Relaxed structures: P4/mmm MnIr(101) on Pnma Ca2Sn(100)

2 cells of MnIr(101) on 1 of Ca2Sn(100), with [1-1-1] along [010]; the film is strained by +2.6% and −5.0% in the plane and +1.3% along its normal. The learned potential PET-MAD placed the film on the substrate, for up to three pairs of terminations. DFT then relaxed up to 6 Å on each side of the interface, with the rest of the substrate held and the rest of the film rigid, and the same atoms of each slab alone.

The interface (24 Ca, 24 Ir, 24 Mn and 12 Sn atoms), relaxed in r2SCAN+rVV10:
84
Lattice="5.0405 0 0 0 9.5314 0 0 0 48" pbc="T T F"
Ca 1.26 7.791 6.534
Ca 1.258 3.996 7.018
Sn 3.782 5.948 7.667
Sn 1.26 1.107 8.082
Ca 3.781 9.007 8.773
Ca 3.786 3.029 9.659
Ca 1.264 6.538 10.122
Ca 1.26 0.686 11.22
Sn 1.26 3.724 11.931
Sn 3.78 8.49 11.924
Ca 3.78 5.442 12.662
Ca 3.78 1.751 13.725
Ca 1.26 7.78 14.083
Ca 1.26 4.089 15.146
Sn 1.26 1.042 15.885
Sn 3.78 5.807 15.878
Ca 3.78 8.855 16.616
Ca 3.78 3.015 17.679
Ca 1.26 6.517 18.037
Ca 1.26 0.676 19.1
Sn 1.26 3.724 19.838
Sn 3.78 8.49 19.831
Ca 3.78 5.442 20.57
Ca 3.78 1.751 21.633
Ca 1.26 7.78 21.99
Ca 1.26 4.089 23.053
Sn 1.26 1.042 23.792
Sn 3.78 5.807 23.785
Ca 3.784 8.84 24.766
Ca 3.781 2.921 25.246
Ca 1.273 6.395 26.002
Sn 1.274 3.445 27.629
Ca 1.304 0.088 27.863
Sn 3.814 8.086 27.868
Ca 3.81 1.802 28.247
Ca 3.813 5.166 28.186
Mn 1.49 5.105 30.426
Mn 0.254 7.511 30.44
Ir 0.216 2.746 30.461
Ir 2.761 7.495 30.452
Mn 4.013 0.28 30.609
Ir 1.516 0.409 30.65
Mn 2.718 2.78 30.675
Ir 4.039 5.152 30.79
Ir 3.913 1.807 32.747
Ir 1.369 6.561 32.671
Mn 2.656 8.941 32.748
Mn 1.38 1.827 32.795
Mn 0.132 4.164 32.804
Ir 2.635 4.196 32.823
Mn 3.885 6.647 32.806
Ir 0.143 8.96 32.773
Mn 1.304 8.053 34.934
Mn 0.037 0.917 34.956
Ir 2.56 0.913 34.958
Ir 1.296 3.3 34.987
Mn 3.814 3.293 34.961
Ir 0.034 5.686 34.958
Mn 2.547 5.704 34.953
Ir 3.824 8.076 34.975
Ir 1.187 0.014 37.14
Mn 3.708 0.014 37.14
Mn 2.447 2.397 37.14
Ir 4.968 2.397 37.14
Mn 1.187 4.78 37.14
Ir 3.708 4.78 37.14
Ir 2.447 7.163 37.14
Mn 4.968 7.163 37.14
Mn 1.067 1.527 39.343
Ir 3.588 1.527 39.343
Ir 2.328 3.91 39.343
Mn 4.848 3.91 39.343
Ir 1.067 6.293 39.343
Mn 3.588 6.293 39.343
Mn 2.328 8.676 39.343
Ir 4.848 8.676 39.343
Ir 2.208 0.657 41.545
Mn 4.728 0.657 41.545
Ir 0.948 3.04 41.545
Mn 3.468 3.04 41.545
Mn 2.208 5.423 41.545
Ir 4.728 5.423 41.545
Mn 0.948 7.806 41.545
Ir 3.468 7.806 41.545

The strained slab of P4/mmm MnIr(101) alone (24 Ir and 24 Mn atoms), relaxed in r2SCAN+rVV10:
48
Lattice="5.0405 0 0 0 9.5314 0 0 0 25.6" pbc="T T F"
Mn 3.613 0.345 7.275
Mn 2.352 2.728 7.275
Mn 1.092 5.111 7.275
Mn 4.873 7.493 7.275
Ir 1.101 0.353 7.428
Ir 4.881 2.736 7.428
Ir 3.621 5.119 7.428
Ir 2.361 7.502 7.428
Mn 1.009 1.831 9.548
Mn 4.789 4.214 9.548
Mn 3.529 6.597 9.548
Mn 2.269 8.979 9.548
Ir 3.525 1.823 9.55
Ir 2.265 4.206 9.55
Ir 1.005 6.589 9.55
Ir 4.785 8.972 9.55
Ir 2.165 0.921 11.731
Mn 4.685 0.924 11.72
Ir 0.905 3.304 11.731
Mn 3.425 3.307 11.72
Mn 2.165 5.69 11.72
Ir 4.685 5.687 11.731
Mn 0.905 8.072 11.72
Ir 3.425 8.07 11.731
Ir 0.783 0.009 13.901
Mn 3.304 0.009 13.901
Mn 2.043 2.392 13.901
Ir 4.564 2.392 13.901
Mn 0.783 4.775 13.901
Ir 3.304 4.775 13.901
Ir 2.043 7.158 13.901
Mn 4.564 7.158 13.901
Mn 0.663 1.522 16.104
Ir 3.184 1.522 16.104
Ir 1.923 3.905 16.104
Mn 4.444 3.905 16.104
Ir 0.663 6.288 16.104
Mn 3.184 6.288 16.104
Mn 1.923 8.671 16.104
Ir 4.444 8.671 16.104
Ir 1.804 0.652 18.306
Mn 4.324 0.652 18.306
Ir 0.543 3.035 18.306
Mn 3.064 3.035 18.306
Mn 1.804 5.418 18.306
Ir 4.324 5.418 18.306
Mn 0.543 7.801 18.306
Ir 3.064 7.801 18.306
